Relaxed structures from a DFT study of C on Si's site next to S on O's site in SiO2 (P3221)

They can include metastable forms, forms that only their symmetry keeps from distorting, and reference structures, such as a clean host or a free molecule. Many lattices were held, and may come from another functional. Learned potentials proposed many of the starting structures, and made any amorphous part.

A supercell with the defect (1 C, 95 O, 1 S and 47 Si atoms), relaxed in r2SCAN:
144
Lattice="-12.2981 4.2602 0 -2.4596 -12.7805 0 7.3788 4.2602 10.8321" pbc="T T T"
Si -6.054 -10.536 0.021
Si -8.559 -6.254 0.007
Si -3.591 -6.248 0.037
Si -1.118 -2.036 0.015
Si -8.542 2.249 0.037
O -4.594 -10.257 0.647
O -7.088 -6.034 0.629
O -12.041 -5.918 0.648
O -9.516 -1.793 0.622
O -4.584 -1.687 0.588
O -7.045 2.485 0.59
O -2.144 -6.033 0.721
O -11.969 2.347 0.716
O -11.973 -2.54 1.144
O -7.025 -2.455 1.119
O -2.15 -11.026 1.186
O -4.617 -6.768 1.173
O -9.584 -6.664 1.191
O -2.164 -2.491 1.161
O -4.587 1.798 1.217
O -9.475 1.76 1.261
Si -3.612 -10.784 1.82
Si -1.107 -6.567 1.843
Si -6.085 -6.527 1.794
Si -11.04 -6.384 1.834
Si -8.48 -2.249 1.776
Si -3.633 -2.24 1.772
Si -6.071 2.029 1.799
Si -10.946 1.935 1.9
O -6.593 -7.916 2.436
O -8.927 -3.661 2.424
O -4.203 -3.617 2.391
O -1.686 0.604 2.432
O -6.589 0.651 2.446
O -1.644 -7.955 2.468
O -11.567 -7.753 2.508
O -11.358 0.548 2.628
O -8.434 -1.121 2.928
O -6.066 3.173 2.946
O -3.552 -9.677 2.997
O -0.952 -5.491 3.042
O -6.047 -5.399 2.951
O -10.954 -5.215 2.965
O -3.581 -1.142 2.955
O 1.383 -1.129 2.985
Si -7.554 -8.498 3.598
Si -2.604 -8.538 3.635
Si -5.122 -4.233 3.57
Si -9.926 -4.136 3.602
Si -7.529 0.027 3.601
Si -2.601 -0.037 3.6
Si -10.011 4.298 3.633
Si 0.009 -4.414 3.755
O -10.703 -2.776 4.094
O -3.527 -7.361 4.243
O -8.442 -7.302 4.221
O -6.06 -3.097 4.225
O -3.5 1.109 4.289
O 1.294 1.111 4.31
O -8.475 1.159 4.253
O -0.914 -3.282 4.433
O -4.173 -4.847 4.724
O -1.647 -0.74 4.695
O -1.693 -9.162 4.814
O -9.109 -4.812 4.82
O -6.58 -0.581 4.762
O -4.181 3.621 4.757
O -9.039 3.674 4.766
O 0.91 -5.072 4.97
C 1.498 -6.282 5.265
Si -8.535 -6.209 5.409
Si -3.637 -6.217 5.38
Si -6.104 -1.983 5.4
Si -8.534 2.286 5.413
Si -3.619 2.259 5.415
Si -1.115 -2.053 5.46
Si 1.278 2.236 5.469
O -9.539 -1.8 5.814
O -2.185 -5.91 6.017
O -7.069 2.516 6.049
O -7.081 -5.965 6.062
O -4.643 -1.807 6.057
O 0.297 -1.686 6.146
O 2.75 2.397 6.102
O -2.169 2.549 6.065
S 0.545 -7.324 6.477
O -7.142 -2.447 6.548
O -4.629 -6.727 6.554
O -2.169 -2.51 6.597
O 2.761 -2.473 6.581
O -4.616 1.745 6.579
O 0.278 1.776 6.648
O -7.052 6.01 6.562
Si -8.632 -2.227 7.127
Si -6.085 -6.511 7.215
Si -1.242 -6.495 7.186
Si -3.638 -2.297 7.224
Si -6.078 1.989 7.213
Si -1.201 1.998 7.239
Si 3.802 1.953 7.244
Si 1.321 -2.236 7.269
O -1.883 -7.836 7.824
O -6.622 0.607 7.838
O -1.747 0.589 7.801
O -4.149 4.871 7.83
O 3.239 -7.854 7.866
O -4.145 -3.687 7.868
O 0.774 -3.615 7.895
O 3.332 0.555 7.896
O 3.684 -5.298 8.235
O -1.103 -5.378 8.342
O -6.016 -5.43 8.416
O -3.591 -1.182 8.395
O -5.999 3.092 8.392
O -1.162 3.075 8.446
O 3.904 3.063 8.418
O 1.424 -1.153 8.461
Si 2.362 -8.542 9.045
Si -5.075 -4.283 9.049
Si -0.164 -4.265 9.035
Si -7.614 0.009 8.967
Si -2.642 -0.027 8.997
Si -5.058 4.242 9.016
Si -0.245 4.264 9.035
Si 2.366 0.002 9.067
O -3.562 1.125 9.645
O 1.429 1.187 9.63
O -1.123 -3.164 9.723
O -5.994 -3.129 9.69
O 3.834 -3.066 9.66
O -5.997 5.374 9.674
O -1.19 5.368 9.727
O 1.406 -7.455 9.755
O -6.722 -0.677 10.127
O -1.666 -0.624 10.139
O 0.793 3.688 10.132
O -4.154 -4.892 10.229
O 0.782 -4.925 10.164
O -4.112 3.629 10.177
O 5.822 3.626 10.168
O 3.278 -0.578 10.27
Si -6.105 -1.989 10.827
Si -3.599 2.239 10.814
Si 1.34 2.316 10.78
